Relaxed crystal structures

BaFe(AsO4)2 (C2/m), relaxed in r2SCAN+U:
{"group": "C2/m", "cell": {"a": 7.966, "b": 5.458, "c": 7.868, "beta": 96.43}, "sites": [["Ba", "2a", 0, 0, 0], ["Fe", "2c", 0, 0, 0.5], ["As", "4i", 0.3781, 0, 0.7026], ["O", "4i", 0.2302, 0, 0.5268], ["O", "4i", 0.3148, 0, 0.8967], ["O", "8j", 0.0009, 0.247, 0.3134]]}

Fe3AsO6 (R3), relaxed in r2SCAN+U:
{"group": "R3", "cell": {"a": 5.513, "c": 18.686}, "sites": [["Fe", "9b", 0.3321, -0.0005, 0], ["O", "9b", 0.3361, 0.3352, 0.9714], ["O", "9b", 0.2834, -0.0007, 0.0964], ["As", "3a", 0, 0, 0.1416]]}

Fe3AsO6 (R-3), relaxed in r2SCAN+U:
{"group": "R-3", "cell": {"a": 5.711, "c": 30.299}, "sites": [["Fe", "18f", 0.3319, 0, 0.046], ["O", "18f", 0.3374, 0.3375, 0.0314], ["O", "18f", 0.2742, 0.0006, 0.1048], ["As", "6c", 0, 0, 0.1335]]}

Ba3Fe3O6(AsO4) (P213), relaxed in r2SCAN+U:
{"group": "P2_13", "cell": {"a": 10.78}, "sites": [["Ba", "12b", 0.1321, 0.8251, 0.0749], ["Fe", "12b", 0.1255, 0.0505, 0.3011], ["As", "4a", 0.8793, 0.8793, 0.8793], ["O", "12b", 0.1859, 0.2551, 0.0259], ["O", "12b", 0.5009, 0.5675, 0.7289], ["O", "12b", 0.73, 0.9052, 0.9178], ["O", "4a", 0.9705, 0.9705, 0.9705]]}

BaFe6As4O20 (Pm), relaxed in r2SCAN+U:
{"group": "Pm", "cell": {"a": 5.796, "b": 16.329, "c": 5.8, "beta": 119.93}, "sites": [["Ba", "1a", 0, 0, 0], ["Fe", "2c", 0.0063, 0.2501, 0.6853], ["Fe", "2c", 0.3255, 0.2481, 0.3425], ["Fe", "2c", 0.6672, 0.2478, 0.0024], ["As", "2c", 0.3374, 0.3958, 0.6777], ["As", "2c", 0.6699, 0.1076, 0.3496], ["O", "1a", 0.6885, 0, 0.3952], ["O", "1b", 0.3387, 0.5, 0.6693], ["O", "2c", 0.0519, 0.3663, 0.6624], ["O", "2c", 0.3366, 0.2281, 0.6806], ["O", "2c", 0.3518, 0.3645, 0.4091], ["O", "2c", 0.3574, 0.1226, 0.293], ["O", "2c", 0.6048, 0.3656, 0.9618], ["O", "2c", 0.6664, 0.2429, 0.3385], ["O", "2c", 0.7171, 0.1185, 0.0872], ["O", "2c", 0.9271, 0.1268, 0.6582], ["O", "2c", 0.9971, 0.2501, 0.0121]]}

BaFe6As4O20 (Pm), relaxed in r2SCAN+U:
{"group": "Pm", "cell": {"a": 5.548, "b": 17.145, "c": 5.609, "beta": 119.07}, "sites": [["Ba", "1a", 0, 0, 0], ["Fe", "2c", 0.0236, 0.2487, 0.2968], ["Fe", "2c", 0.3548, 0.2918, 0.9722], ["Fe", "2c", 0.69, 0.2501, 0.6337], ["As", "2c", 0.3461, 0.4043, 0.5577], ["As", "2c", 0.7078, 0.0957, 0.3429], ["O", "1a", 0.8537, 0, 0.4567], ["O", "1b", 0.3451, 0.5, 0.4637], ["O", "2c", 0.0385, 0.2551, 0.6545], ["O", "2c", 0.0624, 0.3645, 0.3002], ["O", "2c", 0.3477, 0.3974, 0.8594], ["O", "2c", 0.3524, 0.2418, 0.2737], ["O", "2c", 0.4125, 0.0851, 0.0639], ["O", "2c", 0.6324, 0.3649, 0.5774], ["O", "2c", 0.6683, 0.2543, 0.9653], ["O", "2c", 0.7106, 0.13, 0.6256], ["O", "2c", 0.9631, 0.1325, 0.2943]]}

As2O3 (R3m), relaxed in r2SCAN+U:
{"group": "R3m", "cell": {"a": 5.306, "c": 11.456}, "sites": [["As", "3a", 0, 0, 0], ["As", "3a", 0, 0, 0.3331], ["O", "9b", 0.1667, 0.8333, 0.0823]]}

Ba3Fe6O6(AsO3)2(AsO4)2 (P-1), relaxed in r2SCAN+U:
{"group": "P-1", "cell": {"a": 5.169, "b": 5.186, "c": 20.568, "alpha": 93.36, "beta": 94.74, "gamma": 114.96}, "sites": [["Ba", "1a", 0, 0, 0], ["Ba", "2i", 0.1716, 0.6628, 0.8267], ["Fe", "2i", 0.1578, 0.4492, 0.6556], ["Fe", "2i", 0.1947, 0.2038, 0.3405], ["Fe", "2i", 0.4626, 0.8262, 0.2732], ["As", "2i", 0.3214, 0.6717, 0.4436], ["As", "2i", 0.4458, 0.6607, 0.108], ["O", "2i", 0.0062, 0.3562, 0.4079], ["O", "2i", 0.1378, 0.4873, 0.2867], ["O", "2i", 0.1627, 0.1456, 0.7076], ["O", "2i", 0.1942, 0.2025, 0.8836], ["O", "2i", 0.2105, 0.8833, 0.392], ["O", "2i", 0.2957, 0.3099, 0.1168], ["O", "2i", 0.3196, 0.7322, 0.0378], ["O", "2i", 0.3733, 0.8135, 0.1783], ["O", "2i", 0.4669, 0.4416, 0.6052], ["O", "2i", 0.4812, 0.7965, 0.7056]]}

Fe3AsO6 (R3), relaxed in r2SCAN+U:
{"group": "R3", "cell": {"a": 5.158, "c": 17.64}, "sites": [["Fe", "3a", 0, 0, 0.3333], ["Fe", "3a", 0, 0, 0.6645], ["Fe", "3a", 0, 0, 0.9557], ["As", "3a", 0, 0, 0.1159], ["O", "9b", 0.2995, 0.0007, 0.0607], ["O", "9b", 0.3545, 0.3554, 0.9404]]}

BaFe3AsO7 (R-3m), relaxed in r2SCAN+U:
{"group": "R-3m", "cell": {"a": 6.381, "c": 35.244}, "sites": [["Ba", "3a", 0, 0, 0], ["Ba", "3b", 0, 0, 0.5], ["Fe", "18h", 0.1665, 0.8335, 0.2686], ["As", "6c", 0, 0, 0.1917], ["O", "6c", 0, 0, 0.2856], ["O", "18h", 0.1428, 0.8572, 0.2146], ["O", "18h", 0.1546, 0.8454, 0.6158]]}

Ba11Fe6O8(AsO3)2(AsO4)6 (R-3m), relaxed in r2SCAN+U:
{"group": "R-3m", "cell": {"a": 5.969, "c": 102.884}, "sites": [["Ba", "3a", 0, 0, 0], ["Ba", "6c", 0, 0, 0.4004], ["Ba", "6c", 0, 0, 0.7588], ["Ba", "6c", 0, 0, 0.44], ["Ba", "6c", 0, 0, 0.7996], ["Ba", "6c", 0, 0, 0.1588], ["Fe", "18h", 0.4976, 0.5024, 0.0256], ["As", "6c", 0, 0, 0.7171], ["As", "6c", 0, 0, 0.078], ["As", "6c", 0, 0, 0.1178], ["As", "6c", 0, 0, 0.4812], ["O", "6c", 0, 0, 0.6853], ["O", "6c", 0, 0, 0.7331], ["O", "6c", 0, 0, 0.1342], ["O", "6c", 0, 0, 0.4648], ["O", "18h", 0.1688, 0.8312, 0.0193], ["O", "18h", 0.5133, 0.4867, 0.0442], ["O", "18h", 0.1553, 0.8447, 0.0853], ["O", "18h", 0.8437, 0.1563, 0.1125], ["O", "18h", 0.4892, 0.5108, 0.1532]]}

Ba14Fe6O11(AsO4)8 (C2), relaxed in r2SCAN+U:
{"group": "C2", "cell": {"a": 9.938, "b": 5.704, "c": 38.325, "beta": 96.13}, "sites": [["Ba", "4c", 0.024, 0, 0.1489], ["Ba", "4c", 0.0692, 0.5009, 0.6652], ["Ba", "4c", 0.1101, 0.4977, 0.7818], ["Ba", "4c", 0.1573, 0.0007, 0.4777], ["Ba", "4c", 0.1608, 0.4959, 0.9009], ["Ba", "4c", 0.2068, 0.0011, 0.5938], ["Ba", "4c", 0.245, 0.5009, 0.2898], ["Fe", "4c", 0.0385, 0.0015, 0.9417], ["Fe", "4c", 0.1744, 0.4881, 0.0651], ["Fe", "4c", 0.1992, 0.9694, 0.0066], ["As", "4c", 0.0218, 0.5007, 0.5524], ["As", "4c", 0.0647, 0.0012, 0.2604], ["As", "4c", 0.1106, 0.0007, 0.3648], ["As", "4c", 0.1986, 0.5006, 0.1764], ["O", "2a", 0, 0.975, 0], ["O", "4c", 0.0072, 0.2426, 0.7236], ["O", "4c", 0.0075, 0.7586, 0.7241], ["O", "4c", 0.0335, 0.501, 0.159], ["O", "4c", 0.0354, 0.0048, 0.2163], ["O", "4c", 0.0393, 0.5003, 0.5966], ["O", "4c", 0.0564, 0.0007, 0.6501], ["O", "4c", 0.0623, 0.2479, 0.0795], ["O", "4c", 0.0686, 0.7489, 0.0755], ["O", "4c", 0.0957, 0.2589, 0.5371], ["O", "4c", 0.0957, 0.7425, 0.5372], ["O", "4c", 0.1313, 0.0002, 0.409], ["O", "4c", 0.1448, 0.5007, 0.463], ["O", "4c", 0.1613, 0.9836, 0.9049], ["O", "4c", 0.1843, 0.2422, 0.3493], ["O", "4c", 0.1841, 0.7594, 0.3492], ["O", "4c", 0.2047, 0.5061, 0.2206], ["O", "4c", 0.2179, 0.2013, 0.9664], ["O", "4c", 0.2264, 0.2433, 0.8381], ["O", "4c", 0.227, 0.7547, 0.8371], ["O", "4c", 0.2326, 0.0009, 0.2739], ["O", "4c", 0.2349, 0.7464, 0.9667]]}

Ba11Fe6O8(AsO4)8 (C2), relaxed in r2SCAN:
{"group": "C2", "cell": {"a": 10.275, "b": 5.913, "c": 34.648, "beta": 95.75}, "sites": [["Ba", "2a", 0, 0, 0], ["Ba", "4c", 0.0616, 0.4961, 0.6795], ["Ba", "4c", 0.0954, 0.5196, 0.8045], ["Ba", "4c", 0.1585, 0.9998, 0.4764], ["Ba", "4c", 0.2044, 0.9936, 0.6013], ["Ba", "4c", 0.2437, 0.9976, 0.7253], ["Fe", "4c", 0.0209, 0.5003, 0.0761], ["Fe", "4c", 0.2233, 0.2571, 0.9217], ["Fe", "4c", 0.227, 0.7489, 0.9238], ["As", "4c", 0.0181, 0.5004, 0.5564], ["As", "4c", 0.0747, 0.9903, 0.2398], ["As", "4c", 0.1181, 1, 0.3536], ["As", "4c", 0.2142, 0.4978, 0.1514], ["O", "4c", 0.0041, 0.2319, 0.2554], ["O", "4c", 0.0057, 0.7601, 0.2604], ["O", "4c", 0.0302, 0.5069, 0.6053], ["O", "4c", 0.0447, 0.0005, 0.6616], ["O", "4c", 0.045, 0.9578, 0.192], ["O", "4c", 0.0551, 0.5016, 0.1314], ["O", "4c", 0.0684, 0.2543, 0.9413], ["O", "4c", 0.0691, 0.7467, 0.9445], ["O", "4c", 0.0914, 0.7353, 0.5401], ["O", "4c", 0.0915, 0.2636, 0.541], ["O", "4c", 0.1399, 0.0079, 0.4024], ["O", "4c", 0.1435, 0.4994, 0.4605], ["O", "4c", 0.1849, 0.5019, 0.0561], ["O", "4c", 0.1863, 0.9986, 0.0594], ["O", "4c", 0.1898, 0.2342, 0.3363], ["O", "4c", 0.1913, 0.7639, 0.3378], ["O", "4c", 0.2135, 0.2319, 0.8659], ["O", "4c", 0.2143, 0.7699, 0.8683], ["O", "4c", 0.2217, 0.477, 0.1989], ["O", "4c", 0.2387, 0.9963, 0.2547]]}

Ba11Fe6O8(AsO3)2(AsO4)6 (C2), relaxed in r2SCAN:
{"group": "C2", "cell": {"a": 10.242, "b": 5.972, "c": 34.201, "beta": 95.61}, "sites": [["Ba", "2a", 0, 0, 0], ["Ba", "4c", 0.0573, 0.4946, 0.6817], ["Ba", "4c", 0.1144, 0.4934, 0.8123], ["Ba", "4c", 0.1595, 0.9929, 0.4762], ["Ba", "4c", 0.1938, 0.9936, 0.6022], ["Ba", "4c", 0.2382, 0.9954, 0.7272], ["Fe", "4c", 0.0228, 0.4971, 0.0771], ["Fe", "4c", 0.2238, 0.7417, 0.9227], ["Fe", "4c", 0.2274, 0.2458, 0.9235], ["As", "4c", 0.02, 0.4927, 0.557], ["As", "4c", 0.088, 0.9981, 0.2384], ["As", "4c", 0.1169, 0.9934, 0.3519], ["As", "4c", 0.2159, 0.4965, 0.1566], ["O", "4c", 0.0062, 0.7794, 0.7478], ["O", "4c", 0.0235, 0.2432, 0.2544], ["O", "4c", 0.043, 0.4917, 0.6065], ["O", "4c", 0.0447, 0.0015, 0.666], ["O", "4c", 0.056, 0.4957, 0.1333], ["O", "4c", 0.0663, 0.2499, 0.9429], ["O", "4c", 0.066, 0.7398, 0.9413], ["O", "4c", 0.0925, 0.2597, 0.54], ["O", "4c", 0.0926, 0.726, 0.5402], ["O", "4c", 0.0962, 0.0063, 0.1902], ["O", "4c", 0.123, 0.9935, 0.4013], ["O", "4c", 0.1431, 0.4932, 0.4583], ["O", "4c", 0.1855, 0.4962, 0.0555], ["O", "4c", 0.1862, 0.7534, 0.3367], ["O", "4c", 0.1886, 0.9964, 0.0595], ["O", "4c", 0.1956, 0.224, 0.3366], ["O", "4c", 0.2147, 0.7712, 0.8669], ["O", "4c", 0.2156, 0.2201, 0.8674], ["O", "4c", 0.2467, 0.965, 0.2592]]}

Ba2Fe6O11 (P321), relaxed in r2SCAN+U:
{"group": "P321", "cell": {"a": 6.32, "c": 8.517}, "sites": [["Ba", "1a", 0, 0, 0], ["Ba", "1b", 0, 0, 0.5], ["Fe", "6g", 0.4957, 0.493, 0.2131], ["O", "2d", "1/3", "2/3", 0.2838], ["O", "6g", 0.8377, 0.1742, 0.2713], ["O", "3e", 0.5232, 0, 0]]}

Ba2Fe6O11 (C2), relaxed in HSE06:
{"group": "C2", "cell": {"a": 10.95, "b": 6.318, "c": 8.502, "beta": 90.14}, "sites": [["Ba", "2a", 0, 0, 0], ["Ba", "2b", 0, 0.0203, 0.5], ["Fe", "4c", 0.0014, 0.5178, 0.2121], ["Fe", "4c", 0.2485, 0.7692, 0.2151], ["Fe", "4c", 0.2498, 0.2742, 0.2093], ["O", "2a", 0, 0.5377, 0], ["O", "4c", 0.0831, 0.7648, 0.2784], ["O", "4c", 0.0849, 0.2711, 0.2631], ["O", "4c", 0.1674, 0.5193, 0.7192], ["O", "4c", 0.1708, 0.0213, 0.7288], ["O", "4c", 0.2405, 0.783, 0.0027]]}
